Relaxed structures from a DFT study of an adlayer of atomic F on Al/Ni-terminated NiAl(110)

They can include metastable forms and reference structures, such as a clean host or a free molecule. Learned potentials proposed many of the starting structures, and made any amorphous part.

A slab (Al32F15Ni32), relaxed in rev-vdW-DF2 with the first 32 atoms held:
79
Lattice="9.9787 0 0 -3.3262 9.408 0 0 0 22.5" pbc="T T F"
Ni 0 0 6
Al 2.495 0 6
Ni 4.989 0 6
Al 7.484 0 6
Al -0.832 2.352 6
Ni 1.663 2.352 6
Al 4.158 2.352 6
Ni 6.652 2.352 6
Ni -1.663 4.704 6
Al 0.832 4.704 6
Ni 3.326 4.704 6
Al 5.821 4.704 6
Al -2.495 7.056 6
Ni 0 7.056 6
Al 2.495 7.056 6
Ni 4.989 7.056 6
Al 0.832 1.176 8.037
Ni 3.326 1.176 8.037
Al 5.821 1.176 8.037
Ni 8.316 1.176 8.037
Ni 0 3.528 8.037
Al 2.495 3.528 8.037
Ni 4.989 3.528 8.037
Al 7.484 3.528 8.037
Al -0.832 5.88 8.037
Ni 1.663 5.88 8.037
Al 4.158 5.88 8.037
Ni 6.653 5.88 8.037
Ni -1.663 8.232 8.037
Al 0.832 8.232 8.037
Ni 3.326 8.232 8.037
Al 5.821 8.232 8.037
Al -0.781 2.418 9.919
Al 2.433 6.968 9.942
Al 2.531 0.006 10.039
Al 4.174 2.342 9.998
Al 0.856 4.736 10.019
Ni 3.333 4.685 10.039
Al 5.817 4.733 10.03
Ni -0.017 7.054 10.037
Al 7.47 7.062 10.001
Ni 6.643 2.346 10.127
Ni 1.688 2.359 10.097
Ni -1.658 4.725 10.098
Ni -3.318 9.391 10.124
Al 4.129 9.36 10.116
Ni 4.956 7.081 10.261
Ni 1.705 9.382 10.26
Ni 8.497 1.412 11.717
Ni 3.389 1.224 11.85
Ni 4.937 3.573 11.812
Ni 6.683 5.919 11.848
Ni -1.582 8.172 11.812
Ni 0.082 3.625 11.862
Ni 2.978 7.724 11.92
Ni 1.559 5.72 12.098
Al 0.825 1.185 12.322
Al 7.518 3.509 12.332
Al 5.998 0.776 12.562
Al 5.404 8.253 12.553
F 3.34 2.76 13.304
F 4.896 4.993 13.345
F -1.811 6.415 13.288
F -0.226 8.629 13.345
F -3.113 9.035 13.343
F 7.679 0.249 13.37
F 6.262 2.411 13.355
Al 1.828 3.629 13.721
Al -0.493 5.278 13.72
Al 3.602 6.126 13.77
Al 1.267 7.78 13.773
F 1.205 1.882 13.981
F 8.043 4.116 13.988
F 5.219 0.114 14.078
F 5.043 7.292 14.067
F 0.447 4.142 14.843
F 2.877 4.736 14.75
F 0.196 6.636 14.753
F 2.638 7.235 14.907

A slab (Al32F16Ni32), relaxed in rev-vdW-DF2 with the first 32 atoms held:
80
Lattice="9.9787 0 0 -3.3262 9.408 0 0 0 22.5" pbc="T T F"
Ni 0 0 6
Al 2.495 0 6
Ni 4.989 0 6
Al 7.484 0 6
Al -0.832 2.352 6
Ni 1.663 2.352 6
Al 4.158 2.352 6
Ni 6.652 2.352 6
Ni -1.663 4.704 6
Al 0.832 4.704 6
Ni 3.326 4.704 6
Al 5.821 4.704 6
Al -2.495 7.056 6
Ni 0 7.056 6
Al 2.495 7.056 6
Ni 4.989 7.056 6
Al 0.832 1.176 8.037
Ni 3.326 1.176 8.037
Al 5.821 1.176 8.037
Ni 8.316 1.176 8.037
Ni 0 3.528 8.037
Al 2.495 3.528 8.037
Ni 4.989 3.528 8.037
Al 7.484 3.528 8.037
Al -0.832 5.88 8.037
Ni 1.663 5.88 8.037
Al 4.158 5.88 8.037
Ni 6.653 5.88 8.037
Ni -1.663 8.232 8.037
Al 0.832 8.232 8.037
Ni 3.326 8.232 8.037
Al 5.821 8.232 8.037
Ni 5.037 0.053 9.947
Ni 6.636 2.303 9.942
Ni -1.623 4.736 9.942
Ni -0.034 6.993 9.946
Al 0.86 4.671 9.987
Al 4.199 9.391 9.988
Ni 0.026 0.051 10.077
Ni 1.624 2.311 10.078
Al 9.1 2.385 10.098
Ni 3.34 4.761 10.08
Ni 4.94 7.023 10.079
Al 2.435 7.098 10.12
Al 4.139 2.369 10.158
Al 5.854 4.681 10.188
Al 7.461 7.068 10.158
Al -0.787 9.376 10.188
Ni 0.763 8.279 11.848
Ni 8.046 1.223 11.948
Ni 5.541 1.413 11.916
Ni 7.364 3.614 11.854
Ni -0.133 3.768 11.947
Ni 1.347 5.885 11.941
Ni -1.148 6.066 11.916
Ni 3.215 8.528 11.943
Al 0.556 1.372 12.502
Al 3.87 6.084 12.471
Al 2.212 3.728 12.744
Al 5.538 8.434 12.744
F 2.269 1.925 13.02
F 3.927 4.288 13.015
F 5.582 6.63 13.014
F -2.721 8.98 13.018
F 7.068 3.824 13.823
F 0.396 8.539 13.812
F 5.409 1.478 13.897
F -1.252 6.168 13.897
Al 6.841 0.459 14.146
Al 8.496 2.814 14.079
Al 0.186 5.158 14.146
Al 1.822 7.532 14.075
F 0.023 1.748 14.245
F 3.324 6.47 14.208
F 1.715 4.082 14.456
F 5.039 8.784 14.456
F 7.618 1.7 15.202
F -0.725 4.012 15.203
F 0.957 6.41 15.196
F 2.591 8.722 15.196
